Relaxed structures: CoRh3Cu4Al8

Biaxial strain was applied to CoRh3Cu4Al8 in the (001) plane. Positive strain is tensile. Indices refer to the conventional cell of the ordered crystal (Imm2). The atoms and the rest of the lattice relaxed, so that the only stress is the imposed one.

CoRh3Cu4Al8 (Imm2), -0.75% biaxial strain in the (001) plane, relaxed in r2SCAN (VASP):
{"group": "Imm2", "cell": {"a": 5.014, "b": 7.956, "c": 10.253}, "sites": [["Al", "2a", 0, 0, 0.0908], ["Al", "2a", 0, 0, 0.5834], ["Al", "2b", 0, 0.5, 0.4123], ["Al", "2b", 0, 0.5, 0.9113], ["Al", "8e", 0.248, 0.2466, 0.2518], ["Co", "2a", 0, 0, 0.3374], ["Cu", "8e", 0.2492, 0.2489, 0.4993], ["Rh", "2a", 0, 0, 0.8395], ["Rh", "2b", 0, 0.5, 0.1601], ["Rh", "2b", 0, 0.5, 0.6609]]}

CoRh3Cu4Al8 (Imm2), -0.75% biaxial strain in the (001) plane, relaxed in PBEsol (Quantum ESPRESSO):
{"group": "Imm2", "cell": {"a": 5.007, "b": 7.94, "c": 10.241}, "sites": [["Al", "2a", 0, 0, 0.0904], ["Al", "2a", 0, 0, 0.5834], ["Al", "2b", 0, 0.5, 0.4124], ["Al", "2b", 0, 0.5, 0.9114], ["Al", "8e", 0.248, 0.2467, 0.2518], ["Co", "2a", 0, 0, 0.3375], ["Cu", "8e", 0.2493, 0.2489, 0.4994], ["Rh", "2a", 0, 0, 0.8395], ["Rh", "2b", 0, 0.5, 0.16], ["Rh", "2b", 0, 0.5, 0.6607]]}

CoRh3Cu4Al8 (Imm2), +0.75% biaxial strain in the (001) plane, relaxed in r2SCAN (VASP):
{"group": "Imm2", "cell": {"a": 5.09, "b": 8.077, "c": 10.172}, "sites": [["Al", "2a", 0, 0, 0.091], ["Al", "2a", 0, 0, 0.5832], ["Al", "2b", 0, 0.5, 0.4123], ["Al", "2b", 0, 0.5, 0.9115], ["Al", "8e", 0.248, 0.2468, 0.2516], ["Co", "2a", 0, 0, 0.3372], ["Cu", "8e", 0.2491, 0.2488, 0.4994], ["Rh", "2a", 0, 0, 0.8393], ["Rh", "2b", 0, 0.5, 0.1603], ["Rh", "2b", 0, 0.5, 0.6613]]}

CoRh3Cu4Al8 (Imm2), +0.75% biaxial strain in the (001) plane, relaxed in PBEsol (Quantum ESPRESSO):
{"group": "Imm2", "cell": {"a": 5.083, "b": 8.06, "c": 10.158}, "sites": [["Al", "2a", 0, 0, 0.0907], ["Al", "2a", 0, 0, 0.583], ["Al", "2b", 0, 0.5, 0.4124], ["Al", "2b", 0, 0.5, 0.9117], ["Al", "8e", 0.248, 0.2468, 0.2516], ["Co", "2a", 0, 0, 0.3373], ["Cu", "8e", 0.2492, 0.249, 0.4995], ["Rh", "2a", 0, 0, 0.8393], ["Rh", "2b", 0, 0.5, 0.1603], ["Rh", "2b", 0, 0.5, 0.661]]}

CoRh3Cu4Al8 (Imm2), +1.5% biaxial strain in the (001) plane, relaxed in r2SCAN (VASP):
{"group": "Imm2", "cell": {"a": 5.128, "b": 8.137, "c": 10.136}, "sites": [["Al", "2a", 0, 0, 0.0912], ["Al", "2a", 0, 0, 0.5831], ["Al", "2b", 0, 0.5, 0.4123], ["Al", "2b", 0, 0.5, 0.9116], ["Al", "8e", 0.2481, 0.2468, 0.2514], ["Co", "2a", 0, 0, 0.3372], ["Cu", "8e", 0.2491, 0.2487, 0.4995], ["Rh", "2a", 0, 0, 0.8392], ["Rh", "2b", 0, 0.5, 0.1604], ["Rh", "2b", 0, 0.5, 0.6614]]}

CoRh3Cu4Al8 (Imm2), +1.5% biaxial strain in the (001) plane, relaxed in PBEsol (Quantum ESPRESSO):
{"group": "Imm2", "cell": {"a": 5.12, "b": 8.12, "c": 10.121}, "sites": [["Al", "2a", 0, 0, 0.0908], ["Al", "2a", 0, 0, 0.5829], ["Al", "2b", 0, 0.5, 0.4124], ["Al", "2b", 0, 0.5, 0.9118], ["Al", "8e", 0.2481, 0.2469, 0.2515], ["Co", "2a", 0, 0, 0.3372], ["Cu", "8e", 0.2492, 0.249, 0.4996], ["Rh", "2a", 0, 0, 0.8391], ["Rh", "2b", 0, 0.5, 0.1604], ["Rh", "2b", 0, 0.5, 0.6612]]}

CoRh3Cu4Al8 (Imm2), +1.5% biaxial strain in the (001) plane, other dimensions held, relaxed in r2SCAN (VASP):
{"group": "Imm2", "cell": {"a": 5.128, "b": 8.137, "c": 10.211}, "sites": [["Al", "2a", 0, 0, 0.0909], ["Al", "2a", 0, 0, 0.5832], ["Al", "2b", 0, 0.5, 0.4124], ["Al", "2b", 0, 0.5, 0.9117], ["Al", "8e", 0.2481, 0.2469, 0.2515], ["Co", "2a", 0, 0, 0.337], ["Cu", "8e", 0.2491, 0.2487, 0.4994], ["Rh", "2a", 0, 0, 0.8392], ["Rh", "2b", 0, 0.5, 0.1605], ["Rh", "2b", 0, 0.5, 0.6615]]}

CoRh3Cu4Al8 (Imm2), +1.5% biaxial strain in the (001) plane, other dimensions held, relaxed in PBEsol (Quantum ESPRESSO):
{"group": "Imm2", "cell": {"a": 5.12, "b": 8.12, "c": 10.198}, "sites": [["Al", "2a", 0, 0, 0.0906], ["Al", "2a", 0, 0, 0.583], ["Al", "2b", 0, 0.5, 0.4125], ["Al", "2b", 0, 0.5, 0.9119], ["Al", "8e", 0.2481, 0.2469, 0.2515], ["Co", "2a", 0, 0, 0.3371], ["Cu", "8e", 0.2492, 0.249, 0.4995], ["Rh", "2a", 0, 0, 0.8391], ["Rh", "2b", 0, 0.5, 0.1604], ["Rh", "2b", 0, 0.5, 0.6613]]}
